Relaxed structures from a DFT study of Zr on Al's site paired with one Al vacancy in Zr4Al3 (P6/mmm)

They can include metastable forms and reference structures, such as a clean host or a free molecule. Learned potentials proposed many of the starting structures, and made any amorphous part.

A periodic cell (Al79Zr109), relaxed in r2SCAN:
188
Lattice="0 0 -16.1459 8.1645 -14.1413 0 -8.1645 -14.1413 0" pbc="T T T"
Al -4.084 -16.5 -16.143
Al 4.075 -16.499 -16.141
Al 6.798 -16.499 -16.138
Al -5.445 -14.144 -16.143
Al 5.439 -14.145 -16.142
Al -1.364 -7.064 -16.144
Al -0.004 -4.71 -16.142
Al 1.36 -2.358 -16.14
Zr -0.004 -18.873 -14.807
Zr -5.435 -18.851 -14.738
Zr 5.427 -18.849 -14.736
Zr -2.723 -14.139 -14.743
Zr 2.713 -14.139 -14.736
Zr -5.445 -9.432 -14.744
Zr -0.004 -9.418 -14.749
Zr 5.44 -9.434 -14.746
Zr -0.001 -0.005 -14.74
Zr -0.001 -25.155 -13.457
Zr -0.002 -22.021 -13.464
Zr -2.724 -20.438 -13.464
Zr 2.71 -20.424 -13.457
Zr -2.688 -17.288 -13.453
Zr 2.685 -17.29 -13.455
Zr -0.014 -15.643 -13.535
Zr -5.434 -12.577 -13.451
Zr 5.432 -12.578 -13.452
Zr -0.003 -12.529 -13.478
Zr -2.724 -10.989 -13.458
Zr 2.719 -10.995 -13.457
Zr 2.722 -7.851 -13.454
Zr -2.726 -7.85 -13.455
Zr -0.002 -6.277 -13.451
Zr -5.425 -15.715 -13.446
Zr 5.418 -15.715 -13.444
Zr 0.002 -3.14 -13.449
Zr -0.005 -19.009 -12.248
Zr -5.425 -18.845 -12.16
Zr 5.409 -18.84 -12.158
Zr -8.157 -14.15 -12.162
Zr -2.688 -14.134 -12.159
Zr 2.698 -14.135 -12.153
Zr -5.443 -9.44 -12.166
Zr -0.004 -9.398 -12.168
Zr 5.436 -9.445 -12.166
Al -0.001 -23.593 -10.764
Al -1.371 -21.253 -10.764
Al -4.069 -21.196 -10.764
Al 1.361 -21.248 -10.764
Al 4.061 -21.19 -10.764
Al -2.641 -18.827 -10.764
Al 2.608 -18.801 -10.764
Zr -0.403 -16.651 -10.764
Al -6.774 -16.501 -10.764
Al -3.954 -16.498 -10.764
Al 4.024 -16.491 -10.764
Al 6.782 -16.499 -10.764
Al -5.417 -14.154 -10.764
Al 5.438 -14.148 -10.764
Al 0.02 -13.994 -10.764
Al -6.798 -11.8 -10.764
Al -4.074 -11.787 -10.764
Al 4.073 -11.794 -10.764
Al 6.802 -11.8 -10.764
Al -1.36 -11.741 -10.764
Al 1.361 -11.735 -10.764
Al -2.73 -9.406 -10.764
Al 2.725 -9.409 -10.764
Al -1.37 -7.052 -10.764
Al 1.362 -7.054 -10.764
Al -0.005 -4.702 -10.764
Zr -5.425 -18.845 -9.369
Zr 5.409 -18.84 -9.37
Zr -8.157 -14.15 -9.366
Zr -2.689 -14.134 -9.37
Zr 2.698 -14.135 -9.376
Zr -5.443 -9.44 -9.363
Zr -0.004 -9.398 -9.361
Zr 5.436 -9.445 -9.363
Zr -0.005 -19.009 -9.28
Zr -0.001 -25.155 -8.072
Zr -0.002 -22.021 -8.065
Zr -2.724 -20.438 -8.065
Zr 2.71 -20.424 -8.072
Zr -2.688 -17.288 -8.076
Zr 2.685 -17.29 -8.074
Zr -5.425 -15.716 -8.083
Zr 5.418 -15.715 -8.085
Zr -5.434 -12.577 -8.078
Zr 5.432 -12.578 -8.077
Zr -0.003 -12.529 -8.051
Zr -2.724 -10.989 -8.071
Zr 2.719 -10.995 -8.071
Zr 2.722 -7.851 -8.075
Zr -2.726 -7.85 -8.074
Zr -0.002 -6.277 -8.078
Zr 0.002 -3.14 -8.08
Zr -0.014 -15.643 -7.993
Zr -5.435 -18.851 -6.791
Zr 5.427 -18.849 -6.793
Zr -2.723 -14.139 -6.786
Zr 2.713 -14.139 -6.793
Zr -5.445 -9.432 -6.785
Zr -0.004 -9.418 -6.78
Zr 5.44 -9.434 -6.783
Zr -0.001 -0.005 -6.789
Zr -0.004 -18.873 -6.722
Al -0.003 -23.58 -5.378
Al -1.366 -21.223 -5.374
Al 1.36 -21.222 -5.375
Al 4.079 -21.211 -5.382
Al -2.727 -18.86 -5.378
Al 2.719 -18.857 -5.38
Al -4.084 -16.5 -5.386
Al -1.367 -16.499 -5.364
Al 1.358 -16.498 -5.37
Al 4.075 -16.499 -5.388
Al 6.798 -16.499 -5.391
Al -5.445 -14.144 -5.386
Al -0.003 -14.131 -5.359
Al 5.439 -14.145 -5.387
Al -6.805 -11.791 -5.383
Al -4.086 -11.784 -5.383
Al -1.365 -11.777 -5.378
Al 1.36 -11.778 -5.379
Al 4.08 -11.786 -5.384
Al 6.8 -11.792 -5.383
Al -2.725 -9.423 -5.381
Al 2.719 -9.424 -5.381
Al -1.364 -7.064 -5.385
Al 1.358 -7.065 -5.385
Al 4.079 -7.072 -5.38
Al -0.004 -4.71 -5.387
Al 1.36 -2.358 -5.388
Zr 2.718 -23.571 -3.981
Zr -0.003 -18.86 -3.966
Zr 5.44 -18.854 -3.982
Zr -2.729 -14.14 -3.981
Zr 2.722 -14.141 -3.982
Zr -0.003 -9.422 -3.979
Zr 5.441 -9.431 -3.98
Zr 2.717 -4.713 -3.982
Zr -0.003 -0.004 -3.982
Zr -0.003 -25.148 -2.692
Zr -0.003 -22.01 -2.692
Zr -2.73 -20.431 -2.692
Zr 2.723 -20.429 -2.692
Zr -2.729 -17.285 -2.692
Zr 2.722 -17.283 -2.692
Zr -5.448 -15.714 -2.692
Zr -0.003 -15.709 -2.692
Zr 5.439 -15.715 -2.692
Zr -5.443 -12.573 -2.692
Zr -0.002 -12.565 -2.692
Zr 5.438 -12.575 -2.692
Zr -2.724 -10.996 -2.692
Zr 2.718 -10.998 -2.692
Zr -2.723 -7.854 -2.692
Zr 2.717 -7.855 -2.692
Zr -0.004 -6.281 -2.692
Zr -0.003 -3.142 -2.692
Zr 2.718 -23.571 -1.402
Zr -0.003 -18.86 -1.417
Zr 5.44 -18.854 -1.401
Zr -2.729 -14.14 -1.402
Zr 2.722 -14.141 -1.401
Zr -0.003 -9.422 -1.404
Zr 5.441 -9.431 -1.403
Zr 2.717 -4.714 -1.401
Zr -0.003 -0.004 -1.401
Al -0.003 -23.58 -0.005
Al -1.366 -21.223 -0.009
Al 1.36 -21.222 -0.008
Al 4.079 -21.211 0
Al -2.727 -18.86 -0.005
Al 2.719 -18.857 -0.003
Al -1.367 -16.499 -0.019
Al 1.358 -16.498 -0.013
Al -0.003 -14.131 -0.024
Al -6.805 -11.791 0
Al -4.086 -11.784 0
Al -1.365 -11.777 -0.005
Al 1.36 -11.778 -0.004
Al 4.08 -11.786 0.001
Al 6.8 -11.792 0
Al -2.725 -9.423 -0.002
Al 2.719 -9.424 -0.002
Al 1.358 -7.065 0.002
Al 4.079 -7.072 -0.003

A periodic cell (Al79Zr109), relaxed in r2SCAN:
188
Lattice="0 0 -16.1459 8.1645 -14.1413 0 -8.1645 -14.1413 0" pbc="T T T"
Zr 0.003 -18.862 -14.756
Zr -2.726 -14.135 -14.752
Zr -5.437 -18.851 -14.745
Zr 2.716 -14.144 -14.747
Zr 8.162 -14.141 -14.748
Zr -5.443 -9.428 -14.744
Zr 0 -9.426 -14.748
Zr 5.442 -9.429 -14.747
Zr -2.72 -4.714 -14.747
Zr 0 -25.142 -13.459
Zr 0.002 -21.999 -13.459
Zr -2.723 -20.443 -13.465
Zr 2.723 -20.426 -13.459
Zr -2.74 -17.294 -13.48
Zr 2.737 -17.291 -13.465
Zr -5.459 -15.706 -13.464
Zr 0.018 -15.702 -13.479
Zr 5.442 -15.715 -13.46
Zr -5.443 -12.569 -13.458
Zr 0.001 -12.555 -13.464
Zr 5.442 -12.572 -13.457
Zr -2.722 -10.995 -13.458
Zr 2.719 -10.999 -13.459
Zr -2.72 -7.856 -13.459
Zr 2.721 -7.857 -13.459
Zr -0.002 -6.283 -13.457
Zr -0.001 -3.14 -13.459
Zr 0.041 -18.924 -12.168
Zr -2.76 -14.075 -12.166
Zr 2.746 -14.127 -12.17
Zr 8.152 -14.138 -12.167
Zr -5.443 -9.427 -12.167
Zr 0.003 -9.415 -12.167
Zr 5.44 -9.439 -12.167
Zr -2.709 -4.717 -12.166
Zr 2.697 -4.728 -12.172
Al 1.354 -25.924 -10.763
Al -0.002 -23.577 -10.764
Al -1.36 -21.246 -10.763
Al 1.372 -21.233 -10.762
Al -2.747 -18.91 -10.762
Al 2.749 -18.871 -10.765
Al -4.139 -16.494 -10.761
Zr -1.357 -16.502 -10.764
Al 1.421 -16.501 -10.758
Al 4.088 -16.501 -10.765
Al 6.803 -16.497 -10.761
Al -5.469 -14.125 -10.762
Al 0.026 -14.091 -10.761
Al 5.442 -14.139 -10.763
Al -4.093 -11.764 -10.762
Al -1.36 -11.752 -10.761
Al 1.361 -11.777 -10.762
Al 4.083 -11.784 -10.762
Al 6.803 -11.784 -10.765
Al -2.719 -9.419 -10.763
Al 2.721 -9.427 -10.765
Al -4.076 -7.071 -10.761
Al -1.361 -7.069 -10.763
Al 1.359 -7.069 -10.763
Al 4.082 -7.078 -10.765
Al -0.001 -4.713 -10.763
Al 1.355 -2.353 -10.763
Zr 0.036 -18.918 -9.352
Zr -2.748 -14.08 -9.355
Zr 8.153 -14.137 -9.361
Zr -5.443 -9.428 -9.36
Zr 0.002 -9.414 -9.36
Zr 5.44 -9.439 -9.361
Zr -2.72 -4.711 -9.358
Zr 2.696 -4.726 -9.355
Zr 2.748 -14.124 -9.348
Zr 0.002 -25.142 -8.07
Zr 0 -21.998 -8.068
Zr -2.721 -20.441 -8.06
Zr 2.716 -20.416 -8.065
Zr 2.749 -17.296 -8.073
Zr -5.459 -15.706 -8.062
Zr 0.004 -15.687 -8.065
Zr 5.433 -15.713 -8.064
Zr -5.441 -12.57 -8.069
Zr 0.008 -12.561 -8.056
Zr 5.442 -12.57 -8.069
Zr -2.721 -10.994 -8.069
Zr 2.72 -10.998 -8.067
Zr -2.722 -7.856 -8.068
Zr 2.719 -7.856 -8.069
Zr -0.004 -6.282 -8.07
Zr -0.002 -3.139 -8.068
Zr -2.726 -17.294 -8.039
Zr -0.029 -18.913 -6.768
Zr 5.429 -18.847 -6.777
Zr -8.158 -14.141 -6.78
Zr -2.711 -14.142 -6.769
Zr 2.745 -14.095 -6.779
Zr -5.439 -9.433 -6.784
Zr -0.004 -9.419 -6.78
Zr 5.442 -9.429 -6.781
Zr 2.719 -4.71 -6.783
Al -1.355 -25.928 -5.379
Al 0.004 -23.575 -5.38
Al -1.364 -21.221 -5.38
Al 1.366 -21.226 -5.379
Al 4.071 -21.192 -5.381
Al -2.735 -18.86 -5.378
Al 2.68 -18.821 -5.38
Al -4.063 -16.498 -5.377
Al -1.31 -16.517 -5.377
Al 4.032 -16.48 -5.381
Al 6.78 -16.497 -5.381
Al 0.041 -14.173 -5.381
Al -5.436 -14.143 -5.38
Al 5.454 -14.139 -5.383
Al -6.799 -11.787 -5.38
Al -4.075 -11.787 -5.38
Al -1.35 -11.801 -5.381
Al 1.356 -11.771 -5.38
Al 4.085 -11.779 -5.381
Al -2.722 -9.426 -5.38
Al 2.716 -9.422 -5.38
Al -1.368 -7.064 -5.38
Al 1.355 -7.066 -5.382
Al 4.075 -7.07 -5.38
Al -0.008 -4.709 -5.382
Al 1.359 -2.356 -5.381
Zr -0.029 -18.904 -3.985
Zr 5.429 -18.847 -3.984
Zr -8.158 -14.141 -3.98
Zr -2.707 -14.15 -3.985
Zr 2.749 -14.092 -3.985
Zr -5.439 -9.434 -3.983
Zr -0.005 -9.419 -3.98
Zr 5.443 -9.428 -3.979
Zr 2.712 -4.714 -3.98
Zr 0.003 -25.142 -2.692
Zr 0.001 -21.998 -2.693
Zr -2.723 -20.426 -2.693
Zr 2.715 -20.417 -2.698
Zr -2.711 -17.285 -2.696
Zr 2.735 -17.292 -2.682
Zr -5.444 -15.715 -2.692
Zr -0.015 -15.704 -2.679
Zr 5.429 -15.713 -2.698
Zr -5.44 -12.571 -2.693
Zr 0.008 -12.581 -2.697
Zr 5.44 -12.572 -2.694
Zr -2.721 -10.997 -2.692
Zr 2.72 -11.001 -2.694
Zr -2.723 -7.857 -2.692
Zr 2.719 -7.855 -2.691
Zr -0.004 -6.282 -2.692
Zr -0.001 -3.14 -2.693
Zr -0.002 -18.858 -1.411
Zr 5.431 -18.849 -1.407
Zr -2.711 -14.147 -1.405
Zr 2.723 -14.139 -1.413
Zr -5.442 -9.429 -1.403
Zr -0.001 -9.425 -1.404
Zr 5.443 -9.429 -1.404
Zr 2.719 -4.714 -1.405
Zr 0 0.001 -1.405
Al -0.001 -23.571 -0.002
Al -1.361 -21.216 -0.004
Al 1.361 -21.214 -0.005
Al -2.722 -18.859 -0.006
Al 2.72 -18.856 -0.001
Al -4.084 -16.498 -0.006
Al -1.359 -16.5 -0.004
Al 1.363 -16.5 -0.011
Al 4.081 -16.497 -0.001
Al 6.802 -16.497 -0.005
Al -5.443 -14.14 -0.003
Al 0.002 -14.14 -0.003
Al 5.44 -14.141 -0.003
Al -6.804 -11.785 -0.003
Al -4.082 -11.783 -0.004
Al -1.361 -11.783 -0.005
Al 1.361 -11.783 -0.004
Al 4.081 -11.785 -0.003
Al 6.803 -11.785 -0.003
Al -2.722 -9.426 -0.003
Al 2.721 -9.427 -0.002
Al -4.083 -7.07 -0.005
Al -1.362 -7.069 -0.004
Al 1.36 -7.069 -0.001
Al 4.081 -7.073 -0.001
Al -0.001 -4.712 -0.002
Al 1.359 -2.356 -0.003

A periodic cell (Al79Zr109), relaxed in r2SCAN:
188
Lattice="0 0 -16.1459 8.1645 -14.1413 0 -8.1645 -14.1413 0" pbc="T T T"
Zr 0.001 -18.857 -14.752
Zr 2.72 -23.567 -14.737
Zr -5.439 -18.852 -14.744
Zr -8.158 -14.135 -14.746
Zr -2.728 -14.132 -14.747
Zr 2.716 -14.144 -14.744
Zr -0.01 -9.43 -14.746
Zr 5.44 -9.428 -14.746
Zr -2.72 -4.712 -14.746
Zr 0.012 -25.143 -13.453
Zr 0.005 -22.003 -13.455
Zr -2.724 -20.444 -13.464
Zr 2.723 -20.434 -13.455
Zr -2.744 -17.284 -13.481
Zr 2.737 -17.291 -13.464
Zr -5.458 -15.696 -13.462
Zr 0.011 -15.693 -13.481
Zr 5.445 -15.713 -13.458
Zr -5.468 -12.578 -13.478
Zr 5.441 -12.57 -13.456
Zr -0.007 -12.549 -13.462
Zr -2.702 -10.981 -13.478
Zr 2.721 -10.998 -13.459
Zr -2.726 -7.868 -13.453
Zr 2.72 -7.859 -13.458
Zr 0 -6.283 -13.456
Zr -0.001 -3.142 -13.459
Zr 2.707 -23.544 -12.164
Zr 0.044 -18.931 -12.168
Zr -2.743 -14.106 -12.166
Zr 2.751 -14.128 -12.172
Zr 8.16 -14.133 -12.163
Zr -0.005 -9.42 -12.163
Zr 5.433 -9.441 -12.166
Zr -2.705 -4.712 -12.165
Zr 2.695 -4.733 -12.172
Al -1.342 -25.928 -10.764
Al -0.011 -23.58 -10.765
Al -1.364 -21.251 -10.765
Al 1.376 -21.24 -10.765
Al -2.753 -18.915 -10.765
Al 2.757 -18.873 -10.765
Al -6.8 -16.477 -10.765
Al -4.137 -16.5 -10.765
Zr -1.352 -16.514 -10.761
Al 1.428 -16.501 -10.765
Al 4.093 -16.501 -10.765
Al -5.443 -14.099 -10.765
Al 0.029 -14.094 -10.765
Al 5.448 -14.137 -10.764
Al -6.767 -11.774 -10.765
Al -1.398 -11.763 -10.764
Al 1.34 -11.777 -10.764
Al 4.083 -11.785 -10.764
Al -2.749 -9.455 -10.764
Al 2.715 -9.431 -10.764
Al -4.068 -7.067 -10.764
Al -1.369 -7.088 -10.764
Al 1.354 -7.073 -10.764
Al 4.078 -7.082 -10.765
Al 0 -4.715 -10.764
Al -1.355 -2.353 -10.764
Zr 2.707 -23.544 -9.365
Zr 0.044 -18.932 -9.361
Zr -2.744 -14.104 -9.363
Zr 2.751 -14.128 -9.357
Zr 8.16 -14.133 -9.366
Zr -0.005 -9.42 -9.366
Zr 5.433 -9.441 -9.364
Zr -2.705 -4.712 -9.364
Zr 2.695 -4.733 -9.357
Zr 0.012 -25.143 -8.076
Zr 0.005 -22.003 -8.075
Zr -2.724 -20.443 -8.065
Zr 2.723 -20.434 -8.075
Zr 2.737 -17.291 -8.065
Zr -5.458 -15.696 -8.067
Zr 5.445 -15.713 -8.071
Zr -5.468 -12.578 -8.051
Zr 5.441 -12.569 -8.073
Zr -0.007 -12.549 -8.067
Zr -2.703 -10.981 -8.051
Zr 2.722 -10.998 -8.07
Zr -2.725 -7.868 -8.076
Zr 2.72 -7.859 -8.071
Zr 0 -6.283 -8.073
Zr -0.001 -3.142 -8.07
Zr -2.746 -17.285 -8.045
Zr 0.012 -15.693 -8.045
Zr 2.72 -23.567 -6.793
Zr -5.438 -18.851 -6.785
Zr 0.001 -18.857 -6.777
Zr -8.158 -14.135 -6.783
Zr -2.727 -14.132 -6.782
Zr 2.716 -14.144 -6.785
Zr -0.01 -9.43 -6.783
Zr 5.44 -9.428 -6.783
Zr -2.72 -4.712 -6.783
Al 1.36 -25.923 -5.376
Al -0.001 -23.568 -5.382
Al -1.36 -21.213 -5.382
Al 1.361 -21.212 -5.383
Al -2.723 -18.857 -5.379
Al 2.722 -18.857 -5.382
Al -4.086 -16.495 -5.379
Al -1.362 -16.497 -5.376
Al 1.363 -16.499 -5.379
Al 4.083 -16.498 -5.382
Al -5.445 -14.137 -5.377
Al -0.001 -14.136 -5.379
Al 5.442 -14.14 -5.383
Al -4.085 -11.78 -5.383
Al -1.363 -11.78 -5.377
Al 1.36 -11.782 -5.383
Al 4.081 -11.784 -5.383
Al 6.802 -11.784 -5.382
Al -2.724 -9.426 -5.376
Al 2.72 -9.427 -5.382
Al -4.083 -7.07 -5.382
Al -1.361 -7.069 -5.382
Al 1.36 -7.069 -5.383
Al 4.081 -7.072 -5.382
Al 0 -4.713 -5.383
Al -1.361 -2.356 -5.382
Al 1.359 -2.355 -5.383
Zr 2.72 -23.567 -3.983
Zr -0.001 -18.854 -3.98
Zr -2.723 -14.14 -3.983
Zr 2.721 -14.14 -3.979
Zr 8.161 -14.14 -3.979
Zr 0 -9.424 -3.978
Zr 5.443 -9.427 -3.98
Zr -2.722 -4.714 -3.98
Zr 2.721 -4.713 -3.979
Zr 0 -25.14 -2.692
Zr 0 -21.999 -2.692
Zr -2.725 -20.426 -2.692
Zr 2.723 -20.428 -2.692
Zr -2.725 -17.282 -2.691
Zr 2.723 -17.281 -2.692
Zr -5.446 -15.71 -2.692
Zr 0 -15.709 -2.691
Zr 5.444 -15.712 -2.692
Zr -5.445 -12.568 -2.692
Zr -0.001 -12.567 -2.691
Zr 5.44 -12.569 -2.692
Zr -2.723 -10.996 -2.691
Zr 2.721 -10.997 -2.692
Zr -2.722 -7.856 -2.692
Zr 2.721 -7.857 -2.692
Zr 0 -6.282 -2.692
Zr -0.002 -3.141 -2.692
Zr 2.72 -23.567 -1.4
Zr -0.001 -18.854 -1.403
Zr -2.723 -14.14 -1.4
Zr 2.721 -14.14 -1.404
Zr 8.161 -14.14 -1.405
Zr 0 -9.424 -1.404
Zr 5.443 -9.428 -1.403
Zr -2.722 -4.714 -1.403
Zr 2.721 -4.713 -1.404
Al 1.36 -25.923 -0.007
Al -0.001 -23.568 -0.001
Al -1.36 -21.213 -0.002
Al 1.361 -21.212 0
Al -2.722 -18.857 -0.004
Al 2.722 -18.857 -0.001
Al -4.086 -16.495 -0.003
Al -1.362 -16.497 -0.006
Al 1.363 -16.499 -0.004
Al 4.083 -16.498 -0.001
Al -5.445 -14.137 -0.007
Al -0.001 -14.137 -0.003
Al 5.442 -14.14 0
Al -4.085 -11.78 0
Al -1.363 -11.781 -0.006
Al 1.36 -11.782 0
Al 4.081 -11.784 0
Al 6.802 -11.784 -0.001
Al -2.724 -9.426 -0.007
Al 2.72 -9.427 -0.001
Al -4.083 -7.07 -0.001
Al -1.361 -7.069 -0.001
Al 1.36 -7.069 0
Al 4.081 -7.072 -0.001
Al 0 -4.713 -0.001
Al -1.361 -2.356 -0.001
Al 1.359 -2.355 -0.001

A periodic cell (Al79Zr109), relaxed in r2SCAN:
188
Lattice="0 0 -16.1459 8.1645 -14.1413 0 -8.1645 -14.1413 0" pbc="T T T"
Al -2.722 -9.425 -16.144
Al 0.002 -4.713 -16.144
Zr 0.002 -18.867 -14.757
Zr -2.723 -14.137 -14.75
Zr 2.721 -23.555 -14.741
Zr -5.436 -18.852 -14.743
Zr 2.716 -14.157 -14.744
Zr -0.001 -9.427 -14.745
Zr 5.44 -9.432 -14.747
Zr -2.719 -4.713 -14.739
Zr 0.001 0.001 -14.745
Zr -0.002 -25.141 -13.457
Zr 0.002 -21.996 -13.456
Zr -2.726 -20.45 -13.466
Zr 2.713 -20.444 -13.469
Zr -2.729 -17.308 -13.477
Zr 2.742 -17.263 -13.489
Zr -5.452 -15.703 -13.462
Zr 0.029 -15.712 -13.481
Zr 5.44 -15.723 -13.457
Zr -5.442 -12.565 -13.456
Zr -0.001 -12.552 -13.463
Zr 5.443 -12.57 -13.457
Zr -2.723 -10.995 -13.455
Zr 2.72 -11.001 -13.458
Zr 2.72 -7.862 -13.459
Zr -0.005 -6.282 -13.453
Zr -0.003 -3.142 -13.456
Zr -2.732 -7.839 -13.45
Zr 2.717 -23.554 -12.162
Zr -0.024 -18.919 -12.184
Zr -2.756 -14.07 -12.165
Zr 2.75 -14.132 -12.17
Zr 8.159 -14.133 -12.164
Zr 0.003 -9.419 -12.165
Zr 5.435 -9.447 -12.166
Zr -2.667 -4.713 -12.164
Zr 2.697 -4.729 -12.171
Al 1.354 -25.916 -10.764
Al 0.005 -23.559 -10.764
Al -1.37 -21.252 -10.764
Al 1.368 -21.185 -10.764
Al 4.071 -21.165 -10.764
Al -2.751 -18.91 -10.764
Al -6.802 -16.489 -10.764
Al -4.123 -16.49 -10.764
Zr -1.316 -16.52 -10.762
Al 1.454 -16.526 -10.764
Al 4.087 -16.539 -10.764
Al 5.435 -14.156 -10.764
Al -5.465 -14.122 -10.764
Al 0.04 -14.095 -10.764
Al -4.095 -11.754 -10.764
Al 1.362 -11.78 -10.764
Al 4.084 -11.791 -10.764
Al 6.804 -11.786 -10.764
Al -1.361 -11.746 -10.764
Al -2.734 -9.397 -10.764
Al 2.72 -9.432 -10.764
Al -1.357 -7.076 -10.764
Al 1.359 -7.075 -10.764
Al 4.079 -7.086 -10.764
Al 0.001 -4.713 -10.764
Al -1.352 -2.345 -10.764
Zr 2.717 -23.554 -9.366
Zr -2.756 -14.07 -9.363
Zr 2.75 -14.132 -9.358
Zr 8.159 -14.133 -9.364
Zr 0.003 -9.419 -9.363
Zr 5.435 -9.447 -9.362
Zr -2.667 -4.713 -9.364
Zr 2.698 -4.729 -9.357
Zr -0.024 -18.92 -9.343
Zr -0.002 -25.141 -8.071
Zr 0.002 -21.996 -8.072
Zr -2.726 -20.45 -8.062
Zr 2.713 -20.444 -8.059
Zr -2.73 -17.307 -8.051
Zr -5.452 -15.703 -8.066
Zr 5.44 -15.723 -8.071
Zr -5.442 -12.565 -8.072
Zr -0.001 -12.552 -8.065
Zr 5.443 -12.57 -8.072
Zr -2.723 -10.995 -8.073
Zr 2.72 -11.001 -8.07
Zr 2.72 -7.862 -8.069
Zr -2.732 -7.839 -8.079
Zr -0.005 -6.282 -8.075
Zr -0.004 -3.142 -8.072
Zr 2.741 -17.263 -8.039
Zr 0.029 -15.712 -8.046
Zr 2.721 -23.555 -6.787
Zr -5.436 -18.852 -6.785
Zr 0.002 -18.867 -6.771
Zr 2.716 -14.157 -6.784
Zr -2.723 -14.137 -6.777
Zr -0.001 -9.427 -6.783
Zr 5.44 -9.432 -6.781
Zr -2.719 -4.713 -6.79
Zr 0.001 0.001 -6.784
Al -0.001 -23.571 -5.382
Al -1.362 -21.217 -5.379
Al 1.362 -21.214 -5.375
Al -2.723 -18.86 -5.377
Al 2.724 -18.858 -5.383
Al -4.084 -16.498 -5.379
Al -1.361 -16.501 -5.377
Al 1.364 -16.502 -5.371
Al 4.085 -16.501 -5.375
Al -5.443 -14.139 -5.382
Al -0.001 -14.14 -5.379
Al 5.443 -14.143 -5.383
Al -6.804 -11.784 -5.382
Al -4.083 -11.781 -5.382
Al -1.363 -11.782 -5.382
Al 1.36 -11.784 -5.382
Al 4.081 -11.788 -5.382
Al 6.803 -11.787 -5.38
Al -2.722 -9.425 -5.384
Al 2.719 -9.429 -5.381
Al -4.082 -7.068 -5.379
Al -1.361 -7.069 -5.383
Al 1.361 -7.07 -5.382
Al 4.079 -7.074 -5.379
Al 0.002 -4.713 -5.384
Al -1.359 -2.358 -5.381
Al 1.361 -2.356 -5.382
Zr -0.001 -18.858 -3.978
Zr -2.723 -14.141 -3.98
Zr 2.722 -14.14 -3.977
Zr -5.443 -9.429 -3.981
Zr -0.002 -9.426 -3.979
Zr 5.442 -9.431 -3.978
Zr -2.719 -4.715 -3.981
Zr 2.721 -4.714 -3.979
Zr 0 0 -3.979
Zr 0 -25.142 -2.691
Zr 0.002 -22 -2.691
Zr -2.723 -20.429 -2.691
Zr 2.723 -20.428 -2.691
Zr -2.723 -17.285 -2.691
Zr 2.723 -17.284 -2.691
Zr -5.444 -15.712 -2.691
Zr 0.002 -15.713 -2.691
Zr 5.442 -15.715 -2.691
Zr -5.443 -12.567 -2.691
Zr 0 -12.568 -2.691
Zr 5.443 -12.571 -2.691
Zr -2.722 -10.998 -2.691
Zr 2.719 -11 -2.691
Zr -2.723 -7.856 -2.691
Zr 2.721 -7.859 -2.691
Zr -0.001 -6.285 -2.691
Zr -0.001 -3.141 -2.691
Zr -0.001 -18.858 -1.404
Zr -2.723 -14.141 -1.402
Zr 2.722 -14.14 -1.404
Zr -5.443 -9.429 -1.402
Zr -0.002 -9.426 -1.403
Zr 5.442 -9.431 -1.404
Zr -2.719 -4.715 -1.402
Zr 2.721 -4.714 -1.404
Zr 0 0 -1.403
Al -0.001 -23.571 0
Al -1.362 -21.218 -0.003
Al 1.362 -21.215 -0.007
Al 4.082 -21.209 -0.003
Al -2.723 -18.86 -0.005
Al 2.724 -18.858 0.001
Al -4.084 -16.498 -0.003
Al -1.361 -16.501 -0.005
Al 1.364 -16.502 -0.011
Al 4.085 -16.501 -0.007
Al -5.443 -14.139 0
Al -0.001 -14.139 -0.002
Al 5.443 -14.143 0.001
Al -6.804 -11.784 0
Al -4.083 -11.781 0
Al -1.363 -11.782 0
Al 1.36 -11.784 0
Al 4.081 -11.788 0
Al 6.803 -11.787 -0.002
Al 2.719 -9.429 -0.001
Al -1.361 -7.069 0.001
Al 1.36 -7.07 0
Al 4.079 -7.075 -0.003
Al -1.359 -2.358 -0.001
Al 1.361 -2.356 0
